Relaxed surfaces of SrTa4O11 (P6322)

Miller indices refer to the conventional cell with roughly a = 6.3 Å, c = 12.3 Å. A slab's termination, or an adsorbate's site, needn't be the most stable one. Unless it was free, the lattice is the bulk crystal's, which may come from another functional.

A (11-20) slab (88 O, 8 Sr and 32 Ta atoms), relaxed in r2SCAN with the first 58 atoms held:
128
Lattice="10.8315 0 0 0 12.3322 0 0 0 29.5027" pbc="T T F"
Ta 1.931 6.166 12.073
Ta 8.9 6.166 12.073
O 8.477 4.265 12.217
O 2.355 8.067 12.217
Ta 5.416 6.166 12.291
O 1.326 0 12.422
O 9.505 0 12.422
O 5.753 4.265 12.586
O 5.079 8.067 12.586
O 3.611 0.421 13.188
Sr 3.611 3.083 13.188
Ta 7.221 3.083 13.188
O 3.611 5.745 13.188
O 7.221 6.587 13.188
Ta 3.611 9.249 13.188
Sr 7.221 9.249 13.188
O 7.221 11.911 13.188
O 5.753 1.901 13.79
O 5.079 10.431 13.79
O 1.326 6.166 13.954
O 9.505 6.166 13.954
Ta 5.416 0 14.085
O 8.477 1.901 14.159
O 2.355 10.431 14.159
Ta 1.931 0 14.303
Ta 8.9 0 14.303
O 0 0 14.719
O 2.018 1.901 14.742
O 8.813 10.431 14.742
O 7.434 4.265 14.761
O 5.416 6.166 14.783
O 3.398 8.067 14.761
Ta 3.485 6.166 15.2
Ta 7.347 6.166 15.2
O 3.061 4.265 15.344
O 7.771 8.067 15.344
Ta 0 6.166 15.418
O 4.09 0 15.549
O 6.742 0 15.549
O 0.337 4.265 15.713
O 10.495 8.067 15.713
O 9.026 0.421 16.315
Ta 1.805 3.083 16.315
Sr 9.026 3.083 16.315
O 9.026 5.745 16.315
O 1.805 6.587 16.315
Sr 1.805 9.249 16.315
Ta 9.026 9.249 16.315
O 1.805 11.911 16.315
O 0.337 1.901 16.917
O 10.495 10.431 16.917
O 4.09 6.166 17.08
O 6.742 6.166 17.08
Ta 0 0 17.212
O 3.061 1.901 17.285
O 7.771 10.431 17.285
Ta 3.485 0 17.43
Ta 7.347 0 17.43
O 9.246 6.136 7.78
O 1.586 6.196 7.78
O 5.416 6.166 8.483
O 7.386 4.273 8.71
O 3.445 8.059 8.71
Ta 0 6.166 8.77
Ta 7.348 6.033 8.941
Ta 3.483 6.299 8.941
O 3.014 4.123 9.029
O 7.817 8.209 9.029
O 0.284 4.247 9.349
O 10.548 8.085 9.349
Sr 8.978 3.091 9.99
Sr 1.854 9.241 9.99
O 8.899 0.454 10.054
Ta 1.805 3.285 10.084
Ta 9.027 9.047 10.084
O 1.933 11.878 10.054
O 0.409 1.742 10.225
O 9.09 5.837 10.155
O 1.742 6.495 10.155
O 10.422 10.59 10.225
O 4.067 6.111 10.85
O 6.765 6.222 10.85
Ta 0 0 10.888
O 3.076 1.871 10.855
O 7.755 10.461 10.855
O 5.416 0 11.012
Ta 3.381 0.005 11.218
Ta 7.451 12.327 11.218
O 7.383 1.914 11.628
O 3.449 10.418 11.628
O 1.929 4.165 11.723
O 8.902 8.168 11.723
O 0 6.166 11.879
O 5.416 0 17.623
O 7.345 2.001 17.78
O 3.487 10.331 17.78
O 1.967 4.252 17.875
O 8.865 8.08 17.875
Ta 2.035 6.171 18.285
Ta 8.797 6.161 18.285
O 0 6.166 18.491
O 8.492 4.295 18.647
Ta 5.416 6.166 18.614
O 2.34 8.037 18.647
O 9.483 0.055 18.653
O 1.349 12.277 18.653
O 3.674 0.329 19.348
O 5.825 4.424 19.278
O 5.006 7.909 19.278
O 7.157 12.003 19.348
Ta 7.22 2.881 19.419
O 3.483 5.712 19.449
O 7.348 6.62 19.449
Ta 3.611 9.451 19.419
Sr 3.562 3.075 19.513
Sr 7.269 9.257 19.513
O 5.7 1.919 20.154
O 5.132 10.413 20.154
O 8.43 2.043 20.474
O 2.401 10.289 20.474
Ta 1.932 0.133 20.561
Ta 8.899 12.199 20.561
Ta 5.416 0 20.732
O 1.97 1.893 20.792
O 8.861 10.439 20.792
O 0 0 21.02
O 3.83 0.03 21.723
O 7.001 12.302 21.723

A (10-10) slab (44 O, 4 Sr and 16 Ta atoms), relaxed in r2SCAN:
64
Lattice="6.2536 0 0 0 12.3322 0 0 0 25.5258" pbc="T T F"
O 1.91 7.715 7.488
O 4.344 10.784 7.488
O 5.036 1.896 7.633
O 1.217 4.27 7.633
Sr 0 9.249 8.118
Ta 4.488 0.039 8.303
Ta 1.766 6.127 8.303
O 6.009 6.526 8.268
O 0.245 11.972 8.268
Ta 0 3.083 8.47
O 2.667 0.19 8.907
O 3.587 5.976 8.907
O 0.854 2.018 9.691
O 5.4 4.148 9.691
Ta 5.178 6.234 9.963
Ta 1.075 12.264 9.963
O 4.912 0.014 10.158
O 1.341 6.152 10.158
O 5.472 8.12 10.335
O 0.782 10.378 10.335
O 3.753 6.24 11.555
O 2.501 12.259 11.555
O 0.198 0.497 11.783
O 6.056 5.669 11.783
Ta 0 9.249 11.8
Sr 0 3.083 11.974
O 1.527 8.073 12.006
O 4.727 10.425 12.006
Ta 4.457 0.031 12.139
Ta 1.797 6.135 12.139
O 4.112 1.93 12.431
O 2.142 4.236 12.431
O 5.269 8.096 13.095
O 0.985 10.402 13.095
Ta 4.924 6.197 13.387
Ta 1.33 12.301 13.387
O 1.6 1.907 13.519
O 4.653 4.259 13.519
Sr 3.127 9.249 13.552
Ta 3.127 3.083 13.726
O 2.929 6.664 13.743
O 3.325 11.835 13.743
O 5.628 0.074 13.971
O 0.626 6.093 13.971
O 3.909 1.954 15.19
O 2.345 4.212 15.19
O 4.468 6.18 15.368
O 1.786 12.319 15.368
Ta 4.202 0.068 15.563
Ta 2.051 6.098 15.563
O 2.273 8.184 15.834
O 3.98 10.314 15.834
O 0.46 6.356 16.619
O 5.794 12.143 16.619
Ta 3.127 9.249 17.056
Ta 4.893 6.205 17.223
Ta 1.361 12.293 17.223
O 3.372 0.36 17.258
O 2.882 5.806 17.258
Sr 3.127 3.083 17.408
O 4.344 8.062 17.893
O 1.909 10.436 17.893
O 1.217 1.549 18.038
O 5.037 4.618 18.038

A (21-30) slab (110 O, 10 Sr and 40 Ta atoms), relaxed in r2SCAN with the first 68 atoms held:
160
Lattice="12.3322 0 0 0 16.5455 0 0 0 27.403" pbc="T T F"
Ta 0 6.67 11.512
O 1.901 10.13 11.515
O 8.067 8.779 11.794
Ta 6.166 12.24 11.797
O 8.067 12.626 12.023
O 6.166 2.629 12.156
O 1.901 3.678 12.163
O 6.166 6.802 12.198
Ta 6.166 8.777 12.242
O 4.265 11.964 12.151
O 4.265 9.22 12.303
O 0.421 14.182 12.337
Sr 3.083 14.182 12.337
O 5.745 14.182 12.337
Ta 9.249 14.182 12.337
Ta 0 3.289 12.384
O 4.265 4.815 12.557
O 6.166 0.024 12.657
O 0 8.248 12.699
O 10.431 3.457 12.799
Ta 6.166 4.984 12.972
Ta 3.083 10.636 13.019
O 6.587 10.636 13.019
Sr 9.249 10.636 13.019
O 11.911 10.636 13.019
O 10.431 15.598 13.053
Ta 0 16.042 13.114
O 0 1.471 13.158
O 8.067 4.595 13.193
O 0 5.644 13.2
O 10.431 12.854 13.205
O 1.901 12.192 13.333
Ta 0 12.579 13.559
O 1.901 16.039 13.562
Ta 6.166 1.603 13.844
O 8.067 14.688 13.841
O 8.067 1.99 14.07
O 4.265 1.328 14.198
O 6.166 8.538 14.203
O 1.901 9.587 14.21
O 6.166 12.711 14.245
Ta 6.166 14.686 14.289
O 0.421 3.545 14.384
Sr 3.083 3.545 14.384
O 5.745 3.545 14.384
Ta 9.249 3.545 14.384
Ta 0 9.198 14.431
O 4.265 15.129 14.35
O 4.265 10.725 14.604
O 6.166 5.933 14.704
O 0 14.158 14.746
O 10.431 9.366 14.846
Ta 6.166 10.893 15.019
Ta 3.083 0 15.066
O 6.587 0 15.066
Sr 9.249 0 15.066
O 11.911 0 15.066
O 10.431 4.962 15.1
Ta 0 5.405 15.161
O 0 7.38 15.205
O 8.067 10.504 15.24
O 0 11.553 15.247
O 10.431 2.217 15.252
O 1.901 1.556 15.38
Ta 0 1.942 15.606
O 1.901 5.403 15.609
O 8.067 4.052 15.888
Ta 6.166 7.512 15.891
O 7.792 13.593 7.49
O 4.277 14.136 7.907
O 6.156 11.406 8.045
O 6.124 7.576 8.086
Ta 6.187 13.308 8.221
O 4.251 9.572 8.589
O 11.929 14.225 8.624
O 11.069 0.499 8.68
O 6.151 4.514 8.697
Sr 9.324 15.123 8.747
O 1.935 16.54 8.725
Ta 6.005 9.582 8.892
O 8.207 9.227 8.973
O 6.533 15.252 8.972
Ta 3.112 15.065 9.052
Ta 6.148 6.273 9.418
Ta 0.25 0.694 9.581
O 8.062 2.855 9.862
O 8.066 6.642 9.881
O 4.244 6.044 10.014
O 1.999 13.931 9.997
O 6.096 1.021 10.136
Ta 6.316 3.029 10.147
O 6.162 13.063 10.095
O 4.045 3.324 10.155
O 0.437 8.338 10.217
Sr 3.087 8.28 10.225
Ta 9.048 8.284 10.286
Ta 12.251 13.691 10.282
O 5.751 8.202 10.363
O 12.3 11.792 10.482
O 4.195 15.522 10.457
O 0.14 2.217 10.619
O 6.194 10.541 10.665
O 10.406 13.985 10.749
O 10.544 6.997 10.789
O 10.424 9.673 10.847
Ta 6.27 15.822 10.752
Sr 9.335 4.676 10.88
Ta 3.224 4.703 11.014
O 6.572 4.777 11.046
O 11.878 4.754 11.013
O 1.797 6.181 10.978
O 0.069 16.06 11.008
O 8.142 15.327 11.124
Ta 12.324 9.898 11.161
Ta 6.158 4.284 16.242
O 1.975 15.4 16.279
O 7.963 8 16.425
O 0.406 9.405 16.357
O 5.712 9.428 16.39
Ta 9.39 9.479 16.389
O 6.235 14.667 16.395
Sr 3.169 9.505 16.523
O 4.258 4.509 16.556
O 4.378 7.184 16.614
O 4.24 0.197 16.654
O 0.028 3.641 16.738
Ta 0.104 14.905 16.651
O 6.306 11.965 16.784
O 6.134 2.39 16.921
O 10.361 15.205 16.946
O 11.917 5.98 17.04
Ta 6.085 0.491 17.121
Ta 2.882 5.898 17.117
O 6.603 5.844 17.186
Sr 9.253 5.902 17.178
O 10.211 10.858 17.248
O 12.328 1.119 17.308
Ta 0.15 11.153 17.256
O 12.262 13.161 17.267
O 8.165 0.25 17.406
O 10.41 8.138 17.389
O 1.9 7.54 17.522
O 1.896 11.327 17.541
Ta 6.416 13.488 17.822
Ta 12.314 7.909 17.985
O 2.041 4.955 18.43
O 0.367 15.475 18.431
Ta 9.278 15.662 18.351
Ta 12.171 4.6 18.511
O 12.317 9.668 18.706
O 4.903 13.683 18.723
O 8.101 14.187 18.678
Sr 3.157 15.604 18.656
O 10.417 4.61 18.814
O 5.763 16.503 18.779
Ta 0.021 0.874 19.182
O 12.291 6.606 19.317
O 12.322 2.776 19.358
O 10.443 0.046 19.496
O 1.626 0.589 19.913

A (11-22) slab (88 O, 8 Sr and 32 Ta atoms), relaxed in r2SCAN:
128
Lattice="10.8315 0 0 0 13.8272 0 0 0 27.2007" pbc="T T F"
O 5.318 9.065 7.745
O 7.48 10.66 7.948
O 2.132 8.838 7.962
O 3.615 11.326 8.194
O 6.366 4.147 8.438
O 9.066 8.446 8.433
O 0.098 10.738 8.507
Ta 5.442 10.466 8.735
O 1.924 1.334 8.797
O 3.543 3.642 8.763
O 8.539 1.585 8.877
Ta 2.083 10.357 8.898
Ta 9.037 10.597 8.911
O 5.989 12.618 8.961
O 5.827 1.421 9.174
O 0.096 3.352 9.307
Sr 2.03 6.889 9.332
Ta 7.256 0.099 9.423
Sr 3.685 13.651 9.366
O 8.901 5.139 9.518
O 8.687 12.452 9.5
Ta 5.312 3.326 9.556
Ta 9.024 7.06 9.63
Ta 2.012 2.841 9.736
Ta 9.115 3.136 9.774
O 3.946 9.818 10.116
O 6.53 10.003 10.318
O 1.926 12.006 10.278
O 1.623 9.26 10.548
O 10.575 7.421 10.575
O 3.699 2.153 10.698
O 9.09 9.937 10.744
O 2.224 4.832 10.788
O 7.671 7.442 10.808
O 7.235 3.136 10.872
O 4.971 4.7 10.997
O 7.318 0.264 11.263
O 3.314 7.192 11.339
O 9.59 2.44 11.442
O 1.427 2.261 11.596
Ta 3.379 9.076 11.841
Ta 0.025 9.17 11.802
Ta 7.244 9.211 11.844
O 3.116 13.746 11.951
Ta 3.488 5.329 12.074
Ta 1.799 12.356 12.099
Sr 9.004 12.407 12.143
Sr 7.063 5.4 12.179
O 0.335 13.645 12.221
O 5.317 8.87 12.315
O 0.24 10.971 12.278
O 5.415 1.94 12.484
Ta 7.279 1.945 12.513
Ta 3.415 1.793 12.58
O 3.001 10.827 12.569
Ta 10.821 1.679 12.898
O 1.415 8.537 12.896
O 9.402 8.563 12.858
O 7.414 10.659 12.983
O 3.37 3.666 13.132
O 8.95 0.943 13.288
O 5.014 6.192 13.258
O 7.187 7.799 13.346
O 7.665 3.431 13.595
O 2.25 5.996 13.606
O 1.771 1.629 13.855
O 10.43 3.235 13.943
O 3.535 8.485 13.912
O 8.786 5.762 14.069
O 1.998 12.596 14.218
O 3.986 0.864 14.342
O 6.831 0.89 14.305
Ta 5.405 7.749 14.303
Ta 8.831 7.635 14.62
O 8.417 12.428 14.631
O -0.001 7.488 14.717
Ta 1.863 7.482 14.688
O 10.733 0.558 14.886
O 5.656 12.284 14.923
Sr 1.647 4.027 15.022
O 5.75 9.609 14.979
Ta 8.904 4.099 15.127
Sr 3.589 10.847 15.058
Ta 7.215 10.899 15.102
O 8.532 9.509 15.25
Ta 1.829 0.216 15.357
Ta 5.441 0.258 15.399
Ta 8.795 0.352 15.36
O 6.842 7.166 15.605
O 4.174 6.988 15.759
O 8.73 2.236 15.862
O 1.903 9.164 15.938
O 10.387 4.728 16.204
O 1.819 6.291 16.328
O 2.255 1.985 16.393
O 7.64 4.595 16.413
O 9.115 7.275 16.502
O 3.674 13.317 16.457
O 5.159 2.007 16.626
O 7.039 0.168 16.653
O 7.342 11.249 16.923
O 1.114 13.252 16.883
O 9.362 13.437 17.085
Ta 3.7 6.292 17.426
Ta 7.428 6.587 17.465
Ta 3.608 2.368 17.57
Ta 10.728 6.102 17.645
O 3.486 4.289 17.683
O 3.271 10.803 17.701
Ta 1.84 9.328 17.778
Sr 9.101 9.604 17.834
Sr 7.445 2.538 17.869
O 5.512 6.076 17.894
O 0.411 8.007 18.026
O 0.573 10.637 18.24
O 3.123 7.842 18.324
Ta 3.621 12.657 18.29
Ta 7.498 12.898 18.302
O 8.959 5.785 18.438
O 7.34 8.093 18.403
Ta 0.026 12.789 18.466
O 5.514 12.516 18.694
O 3.65 0.982 18.768
O 0.95 5.28 18.763
O 9.031 11.929 19.007
O 7.548 0.59 19.238
O 2.064 12.594 19.253
O 10.733 0.363 19.456

A (11-20) slab (132 O, 12 Sr and 48 Ta atoms), relaxed in r2SCAN with the first 60 atoms held:
192
Lattice="10.8315 0 0 0 12.3322 0 0 0 35.7563" pbc="T T F"
O 5.416 6.166 14.783
Ta 3.485 6.166 15.2
Ta 7.347 6.166 15.2
O 3.061 4.265 15.344
O 7.771 8.067 15.344
Ta 0 6.166 15.418
O 4.09 0 15.549
O 6.742 0 15.549
O 0.337 4.265 15.713
O 10.495 8.067 15.713
O 9.026 0.421 16.315
Ta 1.805 3.083 16.315
Sr 9.026 3.083 16.315
O 9.026 5.745 16.315
O 1.805 6.587 16.315
Sr 1.805 9.249 16.315
Ta 9.026 9.249 16.315
O 1.805 11.911 16.315
O 0.337 1.901 16.917
O 10.495 10.431 16.917
O 4.09 6.166 17.08
O 6.742 6.166 17.08
Ta 0 0 17.212
O 3.061 1.901 17.285
O 7.771 10.431 17.285
Ta 3.485 0 17.43
Ta 7.347 0 17.43
O 5.416 0 17.846
O 7.434 1.901 17.869
O 2.018 4.265 17.887
O 0 6.166 17.91
O 8.813 8.067 17.887
O 3.398 10.431 17.869
Ta 1.931 6.166 18.327
Ta 8.9 6.166 18.327
O 8.477 4.265 18.471
Ta 5.416 6.166 18.545
O 2.355 8.067 18.471
O 1.326 0 18.676
O 9.505 0 18.676
O 5.753 4.265 18.84
O 5.079 8.067 18.84
O 3.611 0.421 19.442
Sr 3.611 3.083 19.442
Ta 7.221 3.083 19.442
O 3.611 5.745 19.442
O 7.221 6.587 19.442
Ta 3.611 9.249 19.442
Sr 7.221 9.249 19.442
O 7.221 11.911 19.442
O 5.753 1.901 20.044
O 5.079 10.431 20.044
O 1.326 6.166 20.207
O 9.505 6.166 20.207
Ta 5.416 0 20.338
O 8.477 1.901 20.412
O 2.355 10.431 20.412
Ta 1.931 0 20.556
Ta 8.9 0 20.556
O 0 0 20.973
O 9.235 6.131 7.761
O 1.597 6.202 7.761
O 5.416 6.166 8.438
O 7.395 4.261 8.677
Ta 0 6.166 8.739
O 3.437 8.071 8.677
Ta 7.35 6.021 8.902
Ta 3.482 6.311 8.902
O 3.015 4.157 9.022
O 7.816 8.176 9.022
O 0.287 4.257 9.32
O 10.545 8.075 9.32
O 8.876 0.46 9.999
Sr 8.983 3.059 9.952
Sr 1.848 9.274 9.952
O 1.955 11.872 9.999
Ta 1.81 3.299 10.075
Ta 9.021 9.033 10.075
O 0.407 1.752 10.181
O 9.115 5.804 10.151
O 1.716 6.528 10.151
O 10.425 10.581 10.181
Ta 0 0 10.835
O 5.416 0 10.752
O 3.075 1.883 10.812
O 4.07 6.158 10.806
O 6.761 6.174 10.806
O 7.756 10.449 10.812
Ta 3.439 0.003 11.122
Ta 7.393 12.329 11.122
O 7.347 1.909 11.6
O 3.485 10.423 11.6
O 1.922 4.213 11.693
O 8.91 8.119 11.693
O 0 6.166 11.955
Ta 8.927 6.093 12.062
Ta 1.904 6.239 12.062
O 8.533 4.197 12.238
Ta 5.416 6.166 12.22
O 2.298 8.135 12.238
O 1.307 0.051 12.354
O 9.524 12.281 12.354
O 5.753 4.253 12.552
O 5.079 8.079 12.552
O 3.669 0.392 13.064
Sr 3.615 3.093 13.143
Sr 7.217 9.239 13.143
O 7.163 11.941 13.064
Ta 7.198 3.09 13.165
O 3.606 5.743 13.161
O 7.226 6.589 13.161
Ta 3.634 9.243 13.165
O 5.724 1.875 13.791
O 5.107 10.457 13.791
O 9.438 6.147 14.036
O 1.394 6.185 14.036
O 8.469 1.867 14.133
O 2.363 10.465 14.133
Ta 1.908 0.002 14.244
Ta 5.416 0 14.183
Ta 8.923 12.331 14.244
O 0 0 14.664
O 2.056 1.882 14.72
O 8.776 10.451 14.72
O 7.403 4.24 14.766
O 3.428 8.092 14.766
O 1.988 1.926 20.991
O 7.472 4.284 21.036
O 3.36 8.048 21.036
O 8.844 10.407 20.991
O 5.416 6.166 21.093
Ta 3.508 6.168 21.512
Ta 7.324 6.164 21.512
O 3.053 4.299 21.623
Ta 0 6.166 21.573
O 7.779 8.033 21.623
O 4.022 0.019 21.72
O 6.81 12.313 21.72
O 0.309 4.291 21.966
O 10.523 8.041 21.966
O 9.022 0.423 22.595
Ta 1.782 3.077 22.591
Sr 9.031 3.073 22.613
Sr 1.801 9.259 22.613
Ta 9.05 9.256 22.591
O 1.81 11.909 22.595
O 9.085 5.775 22.693
O 1.747 6.558 22.693
O 0.337 1.913 23.204
O 10.495 10.419 23.204
O 6.723 6.115 23.402
O 4.109 6.217 23.402
Ta 0 0 23.537
O 3.118 1.969 23.519
O 7.714 10.363 23.519
Ta 3.512 0.073 23.695
Ta 7.32 12.259 23.695
O 5.416 0 23.801
O 7.338 1.953 24.063
O 3.494 10.379 24.063
O 1.931 4.257 24.157
O 8.901 8.075 24.157
Ta 1.977 6.169 24.634
Ta 8.855 6.163 24.634
O 8.491 4.283 24.944
Ta 5.416 6.166 24.922
O 2.341 8.05 24.944
O 9.486 0.008 24.951
O 0 6.166 25.005
O 1.345 12.324 24.951
O 3.699 0.362 25.605
O 5.822 4.415 25.576
O 5.009 7.918 25.576
O 7.132 11.97 25.605
Ta 7.226 2.867 25.682
Ta 3.605 9.466 25.682
Sr 3.567 3.107 25.805
O 3.46 5.706 25.757
O 7.371 6.626 25.757
Sr 7.264 9.225 25.805
O 5.702 1.909 26.437
O 5.129 10.423 26.437
O 8.431 2.009 26.734
O 2.401 10.323 26.734
Ta 1.934 0.145 26.854
Ta 8.897 12.187 26.854
Ta 5.416 0 27.017
O 1.979 1.905 27.08
O 8.852 10.427 27.08
O 0 0 27.318
O 3.819 0.035 27.996
O 7.013 12.297 27.996

A (11-22) slab with OH added as an adsorbate (1 H, 67 O, 6 Sr and 24 Ta atoms, net moment 1 μB), relaxed in r2SCAN with the first 60 atoms held:
98
Lattice="10.8488 0 0 0 13.8526 0 0 0 24.1625" pbc="T T F"
O 1.581 9.261 6.4
O 7.456 7.662 6.588
O 9.234 9.982 6.735
O 5.136 4.933 6.844
O 7.378 0.242 7.234
O 3.274 7.142 7.167
O 9.149 2.36 7.38
O 1.434 2.48 7.366
O 5.111 9.279 7.359
O 3.071 0.143 7.564
Ta 3.356 9.029 7.641
Ta 0.173 9.499 7.563
Ta 7.818 9.023 7.681
Sr 7.296 5.541 7.851
O 0.334 13.823 7.915
O 5.347 1.99 8.023
Ta 3.929 5.534 8.008
O 2.968 11.034 7.973
Sr 8.961 12.471 7.97
O 0.342 11.271 8.058
Ta 1.892 12.634 8.173
Ta 7.43 1.674 8.293
Ta 10.809 1.942 8.29
Ta 3.508 1.843 8.446
O 9.538 8.385 8.536
O 3.371 3.76 8.706
O 1.397 8.778 8.878
O 7.412 10.649 8.864
O 5.223 6.22 9.187
O 9.051 0.857 9.301
O 7.241 7.919 9.285
O 7.68 3.489 9.397
O 2.31 6.05 9.387
O 1.747 1.626 9.649
O 3.714 8.56 9.555
O 10.433 3.28 9.684
O 8.788 5.822 9.936
O 6.696 0.92 9.998
O 2.131 12.689 9.983
O 4.005 0.961 10.142
Ta 2.017 7.543 10.407
Ta 5.54 7.786 10.405
Ta 9.056 7.637 10.466
O 0.056 7.58 10.589
O 8.595 12.406 10.561
Sr 1.678 4.017 10.831
Ta 8.871 4.017 10.831
Sr 3.682 10.944 10.831
Ta 7.345 10.944 10.831
O 5.775 12.275 10.777
O 5.775 9.612 10.886
O 0.056 0.454 11.074
O 8.595 9.481 11.101
Ta 9.056 0.397 11.196
Ta 5.54 0.249 11.258
Ta 2.017 0.492 11.256
O 4.005 7.073 11.52
O 8.788 2.213 11.727
O 6.696 7.115 11.664
O 2.131 9.198 11.68
O 10.404 4.78 12.008
O 1.749 6.387 12.01
O 3.747 13.359 12.06
O 2.36 2.013 12.247
O 7.672 4.553 12.333
O 9.014 7.155 12.348
O 7.207 0.137 12.375
O 5.295 1.92 12.384
O 7.38 11.146 12.73
O 3.406 4.355 12.968
O 1.458 13.184 12.981
O 9.445 13.507 13.091
Ta 3.485 6.249 13.236
Ta 0.041 6.192 13.325
Ta 7.382 6.261 13.287
O 3.198 10.886 13.432
Ta 1.956 9.407 13.5
Ta 4.018 2.536 13.59
O 0.355 8.091 13.606
O 5.383 6.148 13.66
Sr 9.024 9.459 13.713
Sr 7.372 2.416 13.869
O 0.547 10.654 14.03
Ta 3.675 12.812 14.043
Ta 7.597 12.83 13.999
O 3.053 7.953 14.114
Ta 10.835 12.547 14.146
O 5.52 12.586 14.159
O 1.472 5.646 14.303
O 9.133 5.721 14.292
O 3.552 0.867 14.395
O 7.686 7.513 14.661
O 5.221 3.166 14.751
O 8.994 11.745 14.758
O 7.544 0.381 15.107
O 0.408 13.321 15.645
O 2.9 12.41 15.699
H 2.07 12.805 16.045

A (11-22) slab with OH added as an adsorbate (1 H, 67 O, 6 Sr and 24 Ta atoms, net moment 1 μB), relaxed in r2SCAN with the first 60 atoms held:
98
Lattice="10.8488 0 0 0 13.8526 0 0 0 24.1625" pbc="T T F"
O 1.581 9.261 6.4
O 7.456 7.662 6.588
O 9.234 9.982 6.735
O 5.136 4.933 6.844
O 7.378 0.242 7.234
O 3.274 7.142 7.167
O 9.149 2.36 7.38
O 1.434 2.48 7.366
O 5.111 9.279 7.359
O 3.071 0.143 7.564
Ta 3.356 9.029 7.641
Ta 0.173 9.499 7.563
Ta 7.818 9.023 7.681
Sr 7.296 5.541 7.851
O 0.334 13.823 7.915
O 5.347 1.99 8.023
Ta 3.929 5.534 8.008
O 2.968 11.034 7.973
Sr 8.961 12.471 7.97
O 0.342 11.271 8.058
Ta 1.892 12.634 8.173
Ta 7.43 1.674 8.293
Ta 10.809 1.942 8.29
Ta 3.508 1.843 8.446
O 9.538 8.385 8.536
O 3.371 3.76 8.706
O 1.397 8.778 8.878
O 7.412 10.649 8.864
O 5.223 6.22 9.187
O 9.051 0.857 9.301
O 7.241 7.919 9.285
O 7.68 3.489 9.397
O 2.31 6.05 9.387
O 1.747 1.626 9.649
O 3.714 8.56 9.555
O 10.433 3.28 9.684
O 8.788 5.822 9.936
O 6.696 0.92 9.998
O 2.131 12.689 9.983
O 4.005 0.961 10.142
Ta 2.017 7.543 10.407
Ta 5.54 7.786 10.405
Ta 9.056 7.637 10.466
O 0.056 7.58 10.589
O 8.595 12.406 10.561
Sr 1.678 4.017 10.831
Ta 8.871 4.017 10.831
Sr 3.682 10.944 10.831
Ta 7.345 10.944 10.831
O 5.775 12.275 10.777
O 5.775 9.612 10.886
O 0.056 0.454 11.074
O 8.595 9.481 11.101
Ta 9.056 0.397 11.196
Ta 5.54 0.249 11.258
Ta 2.017 0.492 11.256
O 4.005 7.073 11.52
O 8.788 2.213 11.727
O 6.696 7.115 11.664
O 2.131 9.198 11.68
O 10.417 4.746 12.03
O 1.734 6.401 11.986
O 3.712 13.341 12.102
O 7.682 4.595 12.238
O 2.281 2.003 12.27
O 9.062 7.143 12.339
O 7.241 0.103 12.372
O 5.234 1.813 12.504
O 7.411 11.225 12.804
O 1.397 13.132 12.791
O 3.414 4.299 12.904
O 9.535 13.516 13.13
Ta 3.423 6.218 13.222
Ta 10.844 6.164 13.339
Ta 7.327 6.134 13.442
Ta 1.903 9.306 13.481
Ta 3.891 2.501 13.626
Sr 8.993 9.395 13.619
O 0.339 10.647 13.586
O 5.277 6.199 13.663
O 0.346 8.107 13.709
O 2.987 10.891 13.653
Sr 7.286 2.516 13.913
Ta 3.354 12.879 14.021
Ta 7.812 12.864 13.979
O 3.061 7.953 14.097
Ta 0.166 12.409 14.108
O 1.538 5.658 14.257
O 5.113 12.637 14.3
O 9.261 5.854 14.355
O 3.228 0.901 14.476
O 7.567 7.678 14.581
O 4.977 3.101 14.898
O 7.033 4.793 14.851
O 9.237 11.914 14.926
O 7.445 0.352 15.091
H 6.11 4.644 15.113
O 1.586 12.622 15.264

A (11-22) slab with OH added as an adsorbate (1 H, 67 O, 6 Sr and 24 Ta atoms, net moment 1 μB), relaxed in r2SCAN with the first 60 atoms held:
98
Lattice="10.8488 0 0 0 13.8526 0 0 0 24.1625" pbc="T T F"
O 1.581 9.261 6.4
O 7.456 7.662 6.588
O 9.234 9.982 6.735
O 5.136 4.933 6.844
O 7.378 0.242 7.234
O 3.274 7.142 7.167
O 9.149 2.36 7.38
O 1.434 2.48 7.366
O 5.111 9.279 7.359
O 3.071 0.143 7.564
Ta 3.356 9.029 7.641
Ta 0.173 9.499 7.563
Ta 7.818 9.023 7.681
Sr 7.296 5.541 7.851
O 0.334 13.823 7.915
O 5.347 1.99 8.023
Ta 3.929 5.534 8.008
O 2.968 11.034 7.973
Sr 8.961 12.471 7.97
O 0.342 11.271 8.058
Ta 1.892 12.634 8.173
Ta 7.43 1.674 8.293
Ta 10.809 1.942 8.29
Ta 3.508 1.843 8.446
O 9.538 8.385 8.536
O 3.371 3.76 8.706
O 1.397 8.778 8.878
O 7.412 10.649 8.864
O 5.223 6.22 9.187
O 9.051 0.857 9.301
O 7.241 7.919 9.285
O 7.68 3.489 9.397
O 2.31 6.05 9.387
O 1.747 1.626 9.649
O 3.714 8.56 9.555
O 10.433 3.28 9.684
O 8.788 5.822 9.936
O 6.696 0.92 9.998
O 2.131 12.689 9.983
O 4.005 0.961 10.142
Ta 2.017 7.543 10.407
Ta 5.54 7.786 10.405
Ta 9.056 7.637 10.466
O 0.056 7.58 10.589
O 8.595 12.406 10.561
Sr 1.678 4.017 10.831
Ta 8.871 4.017 10.831
Sr 3.682 10.944 10.831
Ta 7.345 10.944 10.831
O 5.775 12.275 10.777
O 5.775 9.612 10.886
O 0.056 0.454 11.074
O 8.595 9.481 11.101
Ta 9.056 0.397 11.196
Ta 5.54 0.249 11.258
Ta 2.017 0.492 11.256
O 4.005 7.073 11.52
O 8.788 2.213 11.727
O 6.696 7.115 11.664
O 2.131 9.198 11.68
O 10.441 4.746 11.985
O 1.753 6.391 11.999
O 3.695 13.335 12.063
O 2.347 1.974 12.293
O 7.694 4.556 12.273
O 7.252 0.126 12.37
O 5.28 1.869 12.427
O 9.057 7.169 12.354
O 7.337 11.181 12.78
O 3.395 4.295 12.974
O 1.441 13.212 12.962
O 9.517 13.362 13.069
Ta 3.485 6.226 13.233
Ta 10.808 6.104 13.352
Ta 7.423 6.386 13.375
Ta 1.868 9.318 13.496
O 3.159 10.899 13.513
Ta 4.005 2.526 13.625
O 0.351 8.086 13.646
O 5.334 6.097 13.663
Sr 9.029 9.457 13.691
Sr 7.369 2.503 13.809
O 0.476 10.675 13.971
Ta 3.207 12.832 13.986
Ta 7.702 12.806 13.954
O 3.043 7.952 14.105
O 5.438 12.645 14.179
O 1.458 5.618 14.289
O 9.164 5.696 14.285
Ta 0.067 12.57 14.344
O 7.412 7.833 14.411
O 3.519 0.831 14.467
O 5.213 3.127 14.787
O 9.085 11.778 14.85
O 7.522 0.354 15.089
O 1.864 12.532 15.255
O 10.536 0.033 15.669
H 9.615 0.205 15.913
